Relaxed structures from a DFT study of an O vacancy near the interface of amorphous Al2O3 on amorphous In3GaZn2O8

They can include metastable forms and reference structures, such as a clean host or a free molecule. Learned potentials proposed many of the starting structures, and made any amorphous part.

A periodic cell (Al52Ga10In30O157Zn20), relaxed in r2SCAN:
269
Lattice="11 0 0 0 11 0 0 0 26.1985" pbc="T T T"
O 7.542 9.481 0.237
O 0.333 10.07 0.202
In 8.234 3.531 0.402
In 2.553 3.751 0.643
O 5.535 7.166 0.61
Zn 6.951 0.247 0.82
Zn 3.597 0.344 0.776
O 9.216 5.197 1.007
Ga 5.726 5.278 1.047
O 5.972 3.199 1.147
In 3.462 7.461 1.104
In 9.395 9.109 1.081
O 1.31 7.735 1.153
O 3.849 5.224 1.414
In 0.088 6.027 1.42
Zn 0.043 2.421 1.627
O 9.174 2.249 1.71
O 3.266 9.679 1.738
O 3.284 2.041 1.909
Zn 1.33 9.721 1.962
O 1.029 3.988 2.262
O 5.851 0.12 2.424
O 9.441 7.497 2.408
O 0.856 0.795 2.567
O 8.848 10.527 2.566
Zn 8.454 5.734 2.723
In 5.328 2.126 2.794
O 6.52 5.644 2.752
O 3.926 7.267 3.164
Zn 4.12 5.192 3.421
Ga 10.315 0.096 3.518
Ga 2.335 1.546 3.476
Zn 8.861 2.733 3.538
O 0.561 6.514 3.612
O 0.236 9.443 3.632
In 4.271 9.458 3.577
O 7.153 1.974 3.944
O 9.432 4.511 4.017
Ga 10.184 7.737 4.124
O 4.709 3.531 4.199
O 6.144 8.93 4.209
In 7.257 10.708 4.157
O 3.554 0.382 4.271
In 0.64 4.438 4.318
Zn 2.301 7.125 4.295
O 10.03 1.508 4.612
In 6.409 6.892 4.58
O 2.647 5.291 4.818
O 1.762 2.584 4.886
O 8.531 7.135 5.012
O 2.931 8.722 5.222
Zn 1.165 9.493 5.385
In 6.307 2.884 5.637
O 8.84 10.17 5.572
O 6.844 5.002 5.686
O 10.833 8.101 5.9
O 6.345 0.503 5.996
Zn 4.308 0.505 6.052
In 8.951 4.995 6.072
In 3.132 3.91 6.206
O 0.102 4.855 6.308
O 5.13 6.922 6.26
In 9.149 1.05 6.487
Zn 1.171 1.603 6.531
O 4.501 2.384 6.611
O 8.123 2.962 6.761
In 8.864 8.417 6.855
O 1.16 10.669 6.863
Zn 0.374 6.577 7.077
In 3.871 8.252 7.129
Zn 5.858 5.49 7.327
O 10.607 1.992 7.525
O 4.294 10.291 7.597
O 2.106 2.865 7.738
O 9.353 6.432 7.665
O 1.761 7.775 7.877
O 7.147 8.732 7.992
In 6.418 10.757 8.017
O 4.157 4.73 8.068
Ga 0.905 9.49 8.224
O 8.346 0.56 8.395
In 3.988 2.547 8.697
O 10.144 9.162 8.787
O 5.944 1.723 8.929
In 7.773 2.787 8.872
O 6.811 4.837 8.926
In 0.365 3.047 9.099
O 4.362 8.019 9.231
Zn 8.622 5.602 9.263
O 9.434 3.863 9.726
Zn 2.211 7.536 9.833
O 3.223 1.052 9.914
In 6.523 8.152 9.925
O 1.77 9.659 9.853
In 3.925 10.1 9.868
In 4.757 5.246 10.049
In 9.254 0.085 10.185
O 6.055 10.201 10.194
Ga 10.099 8.062 10.337
O 10.83 1.375 10.405
O 1.776 3.827 10.397
O 8.455 7.195 10.425
O 0.466 6.92 10.642
Zn 1.496 0.477 10.671
O 4.586 3.273 10.704
Zn 5.939 1.654 10.925
O 7.952 1.684 10.905
O 3.14 6.354 11.052
O 5.956 6.495 11.193
O 9.801 9.513 11.523
Ga 2.952 2.873 11.568
In 9.294 2.91 11.881
In 1.366 5.368 11.889
O 3.686 9.554 11.997
Zn 7.823 6.362 12.154
O 2.119 1.402 12.276
In 4.396 7.511 12.323
O 10.815 4.052 12.509
O 5.306 1.217 12.674
O 7.984 4.519 12.654
O 6.192 8.565 12.697
Zn 5.465 10.334 12.744
O 2.91 4.201 12.832
O 10.104 1.334 13.335
Ga 9.902 8.94 13.292
O 8.669 7.557 13.504
In 2.316 9.683 13.645
Ga 0.952 1.159 13.669
O 0.593 8.362 13.751
O 3.284 7.616 14.006
O 0.957 5.585 14.144
Ga 5.91 1.951 14.214
Al 0.036 4.107 14.239
O 5.646 3.81 14.26
Al 7.435 4.156 14.273
Zn 3.828 4.429 14.391
O 7.717 2.378 14.456
In 7.12 8.54 14.562
O 1.001 2.712 14.743
O 6.371 10.503 14.66
O 9.47 9.92 14.834
Al 0.786 7.078 14.958
In 9.184 1.074 15.222
O 9.571 4.361 15.26
O 7.311 5.621 15.373
O 3.105 9.437 15.696
Al 3.636 7.648 15.804
O 4.049 5.778 15.866
O 10.223 7.228 15.868
O 5.632 7.675 15.912
O 5.268 1.554 15.96
Al 9 5.93 15.976
Al 6.178 0.055 16.303
O 3.033 3.518 16.285
O 1.936 6.931 16.265
Al 9.786 8.932 16.3
Al 5.767 5.852 16.382
Al 1.267 2.605 16.526
Al 1.962 10.405 16.523
O 8.091 8.472 16.61
O 10.435 2.017 16.743
Al 2.38 5.203 16.669
O 7.861 0.383 16.796
O 2.107 1.086 16.824
O 0.336 9.699 16.948
Al 4.559 2.865 16.957
O 0.688 4.315 16.998
O 5.727 4.192 17.231
Al 9.793 3.618 17.258
O 5.513 9.836 17.389
Al 6.556 8.27 17.477
O 8.898 5.201 17.597
O 8.048 2.898 17.766
O 3.867 7.756 17.86
O 6.61 6.426 17.951
Al 7.27 4.457 18.102
Al 7.925 1.252 18.328
O 2.628 10.233 18.254
O 2.553 5.308 18.43
Al 4.142 9.381 18.382
O 4.209 2.032 18.458
Al 2.564 1.147 18.737
O 1.449 2.575 18.726
Al 0.797 9.615 18.732
Al 2.7 6.968 18.929
Al 1.093 4.385 19.038
O 10.222 3.516 19.112
O 6.476 0.63 19.16
O 1.318 8.01 19.178
O 6.814 8.567 19.243
O 10.129 9.117 19.289
O 9.322 0.905 19.366
O 0.043 5.779 19.43
O 0.803 0.233 19.525
Al 10.879 1.873 19.466
Al 7.195 6.827 19.683
O 7.474 4.752 19.857
Al 9.425 5.048 19.887
Al 10.637 7.446 19.913
Al 5.082 1.57 19.973
O 8.906 6.824 20.017
O 4.528 9.385 20.157
Al 6.371 10.019 20.296
Al 9.445 10.385 20.274
O 3.342 0.908 20.412
O 3.415 6.809 20.538
O 1.825 4.321 20.867
O 5.915 6.418 20.863
O 5.902 2.857 20.971
O 7.949 10.24 21.088
O 0.433 1.934 21.219
Al 6.121 4.662 21.307
Al 4.808 7.783 21.31
O 5.555 0.39 21.384
Al 0.939 0.228 21.457
O 2.053 9.848 21.528
Al 3.776 10.504 21.494
O 9.813 4.656 21.59
Al 2.918 5.512 21.615
O 0.11 7.463 21.626
O 10.398 10.438 21.731
O 6.148 8.804 21.979
Al 1.345 3.12 22.066
O 4.339 4.598 22.189
Al 6.491 1.701 22.312
Al 1.671 8.176 22.382
Al 0.073 5.775 22.498
O 3.593 8.299 22.583
O 8.153 2.304 22.686
Al 7.524 9.595 22.675
O 7.159 4.871 22.819
O 1.854 6.316 22.774
O 2.737 2.442 22.994
Al 8.803 4.118 22.954
O 0.598 4.059 23.314
O 3.955 10.937 23.297
O 0.997 0.453 23.414
Al 10.423 10.018 23.427
Al 4.117 3.428 23.505
O 8.953 8.918 23.474
O 6.993 0.1 23.572
O 5.56 2.41 23.685
O 9.774 5.897 23.742
Al 2.627 0.891 23.878
O 0.721 8.83 23.856
O 4.965 6.443 24.061
Al 6.514 5.769 24.226
Al 4.102 7.91 24.212
Al 8.534 1.537 24.266
Al 9.206 7.387 24.413
Al 5.38 10.809 24.359
O 9.814 0.339 24.564
O 9.316 3.372 24.593
O 7.51 7.125 24.836
O 5.341 9.103 24.821
Al 0.048 3.853 24.956
O 3.975 3.399 25.29
O 2.775 8.039 25.344
Al 0.509 0.612 25.365
O 2.326 0.623 25.553
Al 5.657 2.595 25.59
O 6.556 4.612 25.568
Al 0.983 8.412 25.621
O 7.437 1.795 25.652
O 5.16 0.775 25.832
O 10.228 7.771 25.791
Al 6.51 8.22 25.829
O 0.434 2.337 25.859
O 0.992 4.961 25.957

A periodic cell (Al52Ga10In30O157Zn20, charge +1, net moment 1 μB), relaxed in r2SCAN:
269
Lattice="11 0 0 0 11 0 0 0 26.1985" pbc="T T T"
O 7.534 9.485 0.244
O 0.323 10.077 0.203
In 8.214 3.531 0.423
O 5.511 7.167 0.587
In 2.554 3.75 0.654
Zn 6.932 0.254 0.801
Zn 3.588 0.35 0.78
O 9.23 5.193 0.982
Ga 5.72 5.287 1.038
O 5.977 3.204 1.144
In 3.445 7.462 1.102
O 1.298 7.742 1.149
In 9.388 9.107 1.092
O 3.849 5.223 1.42
In 0.1 6.021 1.431
Zn 0.041 2.418 1.633
O 9.171 2.248 1.715
O 3.271 9.676 1.73
O 3.292 2.041 1.921
Zn 1.335 9.725 1.957
O 1.036 3.98 2.267
O 5.852 0.128 2.417
O 9.464 7.488 2.414
O 0.863 0.795 2.568
O 8.873 10.524 2.583
O 6.54 5.646 2.729
Zn 8.474 5.727 2.702
In 5.341 2.131 2.794
O 3.937 7.267 3.158
Zn 4.139 5.196 3.422
Ga 10.338 0.092 3.536
Ga 2.343 1.533 3.482
Zn 8.885 2.734 3.547
O 0.593 6.511 3.621
O 0.263 9.44 3.642
In 4.298 9.453 3.562
O 7.177 1.966 3.943
O 9.461 4.517 4.005
Ga 10.224 7.736 4.127
O 6.186 8.92 4.149
In 7.28 10.703 4.138
O 4.722 3.529 4.21
O 3.538 0.351 4.283
In 0.666 4.434 4.321
Zn 2.334 7.121 4.311
O 10.077 1.52 4.625
In 6.452 6.899 4.551
O 2.671 5.285 4.831
O 1.785 2.569 4.912
O 8.575 7.139 5.027
O 2.997 8.704 5.247
Zn 1.23 9.487 5.364
In 6.337 2.872 5.628
O 6.882 4.985 5.648
O 8.87 10.175 5.577
O 10.896 8.097 5.914
O 6.327 0.46 5.966
Zn 4.301 0.483 6.054
In 8.984 5.016 6.052
In 3.166 3.871 6.182
O 0.13 4.811 6.325
O 5.241 6.982 6.282
In 9.201 1.051 6.485
Zn 1.213 1.567 6.546
O 4.534 2.357 6.612
O 8.18 2.952 6.751
In 8.919 8.42 6.849
O 1.305 10.636 6.861
Zn 0.427 6.551 7.069
In 3.917 8.246 7.153
Zn 5.917 5.494 7.276
O 10.682 1.811 7.66
O 9.411 6.442 7.662
O 4.302 10.318 7.683
O 2.165 2.807 7.785
O 1.826 7.73 7.913
O 4.216 4.721 8.029
O 7.22 8.762 8.027
In 6.463 10.754 7.973
Ga 0.997 9.459 8.209
O 8.373 0.567 8.387
In 4.048 2.564 8.697
In 7.788 2.787 8.841
O 10.25 9.185 8.825
O 5.942 1.681 8.895
O 6.899 4.838 8.879
In 0.429 2.987 9.146
Zn 8.696 5.616 9.253
O 4.413 7.985 9.283
O 9.496 3.858 9.768
Zn 2.347 7.446 9.842
O 1.887 9.675 9.835
In 3.98 10.131 9.873
In 4.918 5.306 9.953
In 6.632 8.218 9.957
In 9.385 0.116 10.132
O 6.076 10.269 10.236
O 3.237 1.207 10.347
O 1.881 3.746 10.428
O 8.579 7.213 10.431
Ga 10.231 8.062 10.362
O 10.963 1.393 10.587
O 4.803 3.354 10.652
O 0.599 6.903 10.706
O 7.98 1.68 10.821
Zn 1.503 0.289 10.871
Zn 6.019 1.507 10.883
O 3.258 6.221 11.118
O 6.093 6.511 11.168
Ga 3.225 2.804 11.438
O 9.921 9.547 11.519
In 9.143 3.01 11.845
In 1.465 5.242 11.867
O 3.812 9.508 11.956
Zn 7.912 6.463 12.161
In 4.535 7.466 12.287
O 10.988 3.627 12.57
O 5.281 1.258 12.661
O 8.071 4.614 12.684
O 6.291 8.582 12.668
Zn 5.548 10.359 12.747
O 1.709 0.426 12.838
O 2.802 3.761 12.928
Ga 0.556 1.787 13.196
O 9.791 1.328 13.266
Ga 9.907 9.069 13.298
O 8.739 7.631 13.529
In 2.436 9.531 13.501
O 0.618 8.531 13.826
O 0.787 5.681 13.915
O 3.364 7.56 13.946
Ga 5.874 2.058 14.184
O 5.664 3.917 14.174
Al 7.496 4.233 14.309
Al 10.962 4.19 14.297
Zn 3.814 4.357 14.381
O 7.657 2.452 14.531
In 7.118 8.521 14.574
O 6.353 10.479 14.655
O 0.85 2.734 14.764
Al 0.72 7.117 14.891
O 9.479 9.979 14.88
O 9.436 4.466 15.148
In 9.106 1.102 15.246
O 7.261 5.715 15.365
O 2.968 9.462 15.558
O 4.012 5.753 15.843
Al 3.604 7.626 15.766
O 5.214 1.58 15.91
O 10.212 7.25 15.864
O 5.576 7.69 15.909
Al 8.939 6.007 15.995
O 1.902 6.885 16.14
Al 6.12 0.076 16.277
O 2.98 3.504 16.267
Al 9.773 8.95 16.316
Al 5.722 5.86 16.372
Al 1.193 2.592 16.526
O 8.078 8.435 16.608
Al 1.933 10.381 16.565
Al 2.329 5.187 16.656
O 7.793 0.393 16.804
O 2.032 1.068 16.787
O 10.356 2.037 16.758
O 0.609 4.336 16.876
Al 4.511 2.861 16.955
O 0.314 9.695 16.975
O 5.693 4.188 17.205
Al 9.74 3.62 17.325
O 5.458 9.842 17.357
Al 6.522 8.279 17.465
O 8.849 5.202 17.573
O 8.007 2.905 17.805
O 3.773 7.776 17.807
O 6.558 6.43 17.948
Al 7.219 4.466 18.109
O 2.62 10.232 18.243
Al 7.875 1.25 18.345
O 4.165 2.024 18.448
O 2.478 5.32 18.409
Al 4.127 9.373 18.396
Al 2.516 1.151 18.741
O 1.404 2.602 18.672
Al 0.763 9.623 18.762
Al 2.659 6.974 18.932
O 10.201 3.535 19.13
Al 1.064 4.396 19.105
O 6.427 0.621 19.161
O 1.278 8.011 19.174
O 6.767 8.577 19.226
O 10.098 9.133 19.307
O 9.291 0.91 19.365
O 10.999 5.789 19.433
O 0.797 0.261 19.504
Al 10.845 1.877 19.467
Al 7.152 6.837 19.684
O 7.448 4.767 19.857
Al 9.382 5.066 19.918
Al 10.598 7.458 19.925
Al 5.043 1.569 19.981
O 8.866 6.842 20.012
O 4.49 9.377 20.158
Al 6.331 10.018 20.312
Al 9.407 10.399 20.291
O 3.302 0.913 20.411
O 3.39 6.804 20.525
O 1.805 4.322 20.867
O 5.88 6.417 20.859
O 5.882 2.855 20.964
O 7.912 10.249 21.092
O 0.42 1.953 21.203
Al 6.09 4.66 21.317
Al 4.78 7.778 21.323
O 5.512 0.389 21.383
Al 0.92 0.248 21.48
O 2.013 9.848 21.505
Al 3.739 10.503 21.501
O 9.791 4.667 21.601
Al 2.897 5.52 21.623
O 0.077 7.471 21.632
O 10.373 10.465 21.733
O 6.125 8.804 21.961
Al 1.321 3.127 22.084
O 4.315 4.599 22.181
Al 6.474 1.692 22.32
Al 1.64 8.191 22.386
Al 0.046 5.788 22.518
O 3.563 8.317 22.576
O 8.136 2.314 22.686
Al 7.489 9.599 22.682
O 7.135 4.881 22.816
O 1.829 6.328 22.768
O 2.72 2.461 22.995
Al 8.778 4.135 22.967
O 0.577 4.076 23.321
O 3.922 10.942 23.297
O 0.991 0.48 23.396
Al 10.389 10.024 23.429
Al 4.104 3.439 23.511
O 8.926 8.925 23.468
O 6.95 0.103 23.555
O 5.542 2.418 23.679
O 9.74 5.905 23.748
Al 2.613 0.914 23.887
O 0.7 8.852 23.852
O 4.945 6.458 24.013
Al 6.489 5.782 24.223
Al 4.081 7.922 24.209
Al 8.549 1.578 24.273
Al 9.179 7.397 24.42
Al 5.352 10.818 24.358
O 9.805 0.351 24.559
O 9.305 3.378 24.593
O 7.483 7.138 24.833
O 5.325 9.111 24.813
Al 0.036 3.863 24.972
O 3.965 3.405 25.292
O 2.753 8.043 25.335
Al 0.494 0.617 25.376
O 2.31 0.635 25.557
O 7.429 1.802 25.644
Al 5.65 2.605 25.584
O 6.536 4.618 25.557
Al 0.965 8.422 25.621
O 5.145 0.787 25.828
O 10.211 7.787 25.783
Al 6.493 8.235 25.832
O 0.413 2.341 25.86
O 0.998 4.963 25.96

A periodic cell (Al52Ga10In30O157Zn20, charge +2), relaxed in r2SCAN:
269
Lattice="11 0 0 0 11 0 0 0 26.1985" pbc="T T T"
O 0.296 10.077 0.222
O 7.532 9.483 0.251
In 8.219 3.511 0.427
O 5.527 7.178 0.615
In 2.558 3.762 0.662
Zn 6.898 0.237 0.796
Zn 3.554 0.355 0.759
O 9.23 5.173 1
Ga 5.73 5.296 1.048
In 3.452 7.466 1.097
O 1.303 7.746 1.146
In 9.385 9.108 1.089
O 5.979 3.189 1.16
O 3.859 5.226 1.434
In 0.092 6.032 1.405
Zn 0.049 2.419 1.633
O 9.182 2.229 1.726
O 3.268 9.688 1.732
O 3.296 2.033 1.925
Zn 1.334 9.716 1.955
O 1.049 3.973 2.268
O 5.862 0.103 2.445
O 9.479 7.48 2.402
O 0.874 0.8 2.59
O 8.884 10.502 2.622
Zn 8.476 5.721 2.708
In 5.34 2.112 2.801
O 6.537 5.648 2.758
O 3.961 7.283 3.155
Zn 4.17 5.198 3.429
Ga 10.353 0.096 3.549
Ga 2.36 1.53 3.493
In 4.331 9.472 3.538
Zn 8.904 2.716 3.555
O 0.618 6.508 3.607
O 0.275 9.439 3.642
O 7.185 1.956 3.944
O 9.476 4.504 4.004
Ga 10.246 7.73 4.11
O 4.731 3.518 4.229
O 6.189 8.945 4.227
In 7.309 10.707 4.167
O 3.589 0.375 4.296
In 0.688 4.441 4.311
Zn 2.36 7.127 4.297
In 6.472 6.915 4.566
O 10.077 1.507 4.663
O 2.694 5.29 4.837
O 1.8 2.564 4.926
O 8.595 7.14 5.011
O 3.024 8.719 5.236
Zn 1.252 9.487 5.348
In 6.359 2.869 5.625
O 8.891 10.181 5.627
O 6.902 4.976 5.662
O 10.933 8.079 5.889
O 6.393 0.501 6.027
In 9.006 5.016 6.034
Zn 4.356 0.482 6.064
In 3.183 3.855 6.17
O 0.153 4.799 6.319
O 5.23 6.953 6.273
In 9.216 1.035 6.541
Zn 1.224 1.568 6.558
O 4.561 2.358 6.641
O 8.2 2.941 6.765
O 1.33 10.636 6.848
In 8.978 8.419 6.859
Zn 0.457 6.541 7.047
In 3.936 8.26 7.13
Zn 5.906 5.471 7.267
O 9.414 6.426 7.622
O 10.706 1.797 7.699
O 4.347 10.334 7.7
O 2.171 2.824 7.806
O 1.863 7.71 7.884
O 7.22 8.764 7.947
O 4.214 4.71 8.038
In 6.508 10.77 8.026
Ga 1.007 9.431 8.172
O 8.404 0.612 8.513
In 4.056 2.556 8.709
O 10.282 9.064 8.716
In 7.782 2.818 8.83
O 6.886 4.84 8.888
O 5.954 1.694 8.981
In 0.437 2.994 9.158
Zn 8.651 5.702 9.214
O 4.418 7.971 9.232
O 9.514 3.959 9.699
Zn 2.317 7.453 9.83
In 6.616 8.163 9.833
O 1.924 9.666 9.788
In 4.862 5.33 9.947
In 4.02 10.133 9.884
O 6.134 10.189 10.237
In 9.311 0.269 10.34
O 3.221 1.238 10.32
O 8.557 7.254 10.414
Ga 10.217 8.106 10.357
O 1.767 3.792 10.517
O 10.989 1.444 10.684
O 4.724 3.389 10.693
O 0.578 6.927 10.709
Zn 1.499 0.256 10.811
O 7.986 1.911 10.921
Zn 5.997 1.719 10.964
O 3.234 6.244 11.107
O 6.068 6.542 11.102
O 9.944 9.614 11.435
Ga 3.12 2.812 11.454
In 9.057 3.466 11.731
In 1.46 5.312 11.946
O 3.886 9.503 11.938
Zn 7.877 6.766 12.261
In 4.552 7.452 12.294
O 1.803 0.462 12.738
O 5.406 1.181 12.683
Zn 5.657 10.278 12.715
O 10.775 3.425 12.787
O 8.057 4.885 12.806
O 6.322 8.452 12.804
O 2.782 3.796 12.954
Ga 0.409 1.619 13.123
O 9.971 0.488 13.401
Ga 9.972 9.498 13.374
O 8.873 7.922 13.475
In 2.47 9.576 13.478
O 0.625 5.653 13.854
O 3.317 7.569 13.885
O 0.613 8.667 13.871
Ga 6.064 1.938 14.208
O 5.792 3.792 14.225
O 7.881 2.384 14.396
Zn 3.934 4.21 14.374
Al 7.603 4.225 14.404
Al 0.002 4.106 14.57
In 7.276 8.581 14.666
O 6.412 10.499 14.674
O 0.736 2.442 14.754
Al 0.678 7.134 14.811
O 9.313 9.852 15.188
In 9.184 0.981 15.353
O 9.356 4.387 15.362
O 7.256 5.701 15.434
O 3.055 9.48 15.529
Al 3.611 7.623 15.703
O 4.029 5.736 15.761
O 5.294 1.557 15.924
O 10.264 7.17 15.905
O 5.601 7.681 15.917
O 1.921 6.892 16.023
O 3.04 3.449 16.195
Al 8.849 6.124 16.186
Al 6.126 0.037 16.316
O 0.697 4.341 16.373
Al 5.7 5.845 16.375
Al 1.228 2.544 16.483
Al 2.351 5.176 16.525
Al 9.834 8.813 16.491
Al 1.988 10.336 16.56
O 8.15 8.081 16.74
O 2.057 1.026 16.808
O 7.776 0.369 16.871
O 10.349 2.027 16.864
Al 4.535 2.821 16.942
O 0.394 9.63 16.982
O 5.651 4.181 17.219
Al 9.571 3.594 17.263
O 5.485 9.787 17.378
Al 6.504 8.194 17.502
O 8.809 5.211 17.713
O 7.92 2.905 17.822
O 3.759 7.737 17.789
O 6.476 6.375 18.017
Al 7.133 4.48 18.174
O 2.375 5.297 18.302
O 2.65 10.202 18.252
Al 7.828 1.248 18.386
O 4.164 2.007 18.444
Al 4.137 9.321 18.401
O 1.411 2.65 18.574
Al 2.514 1.15 18.712
Al 0.812 9.613 18.761
Al 2.634 6.928 18.896
O 10.214 3.557 19.047
O 6.391 0.603 19.187
Al 1.083 4.382 19.195
O 1.28 7.993 19.192
O 10.098 9.133 19.242
O 6.747 8.546 19.252
O 0.805 0.279 19.436
O 9.269 0.916 19.365
Al 10.828 1.878 19.352
O 0.016 5.784 19.459
Al 7.138 6.82 19.738
O 7.414 4.759 19.912
Al 9.369 5.067 19.863
Al 10.594 7.458 19.928
Al 5.014 1.564 19.995
O 8.863 6.844 20.005
O 4.476 9.359 20.166
Al 6.312 10.003 20.328
Al 9.391 10.387 20.258
O 3.27 0.921 20.411
O 3.392 6.754 20.484
O 1.843 4.292 20.873
O 5.872 6.415 20.917
O 5.853 2.846 20.98
O 0.426 1.971 21.116
O 7.906 10.233 21.083
Al 4.761 7.775 21.313
Al 0.918 0.265 21.419
O 5.483 0.381 21.396
Al 6.075 4.651 21.353
O 2 9.845 21.477
Al 3.722 10.505 21.491
O 9.774 4.663 21.567
Al 2.903 5.517 21.637
O 0.046 7.492 21.637
O 10.38 10.457 21.681
O 6.105 8.809 21.971
Al 1.308 3.099 22.079
O 4.309 4.598 22.218
Al 6.458 1.684 22.326
Al 1.62 8.19 22.377
Al 0.017 5.785 22.493
O 3.538 8.277 22.567
O 8.123 2.307 22.683
O 1.796 6.319 22.743
Al 7.486 9.593 22.681
O 7.126 4.864 22.843
O 2.708 2.453 23.005
Al 8.775 4.128 22.953
O 0.962 0.497 23.341
O 0.55 4.058 23.301
O 3.897 10.917 23.297
Al 10.399 10.043 23.389
Al 4.091 3.424 23.53
O 8.934 8.933 23.456
O 6.942 0.099 23.555
O 5.529 2.4 23.696
O 9.726 5.899 23.732
O 0.704 8.872 23.848
Al 2.58 0.892 23.866
O 4.939 6.45 24.065
Al 6.49 5.778 24.242
Al 4.074 7.918 24.206
Al 8.535 1.573 24.269
Al 5.336 10.814 24.35
Al 9.182 7.402 24.405
O 9.8 0.349 24.545
O 9.295 3.372 24.593
O 7.486 7.144 24.829
O 5.317 9.108 24.814
Al 0.029 3.852 24.961
O 3.962 3.395 25.312
O 2.749 8.046 25.335
Al 0.463 0.613 25.385
O 2.275 0.6 25.534
Al 5.644 2.592 25.6
O 6.543 4.624 25.587
Al 0.961 8.426 25.614
O 7.421 1.79 25.65
O 5.133 0.772 25.836
O 10.216 7.774 25.777
Al 6.49 8.234 25.828
O 0.403 2.335 25.862
O 0.993 4.953 25.954
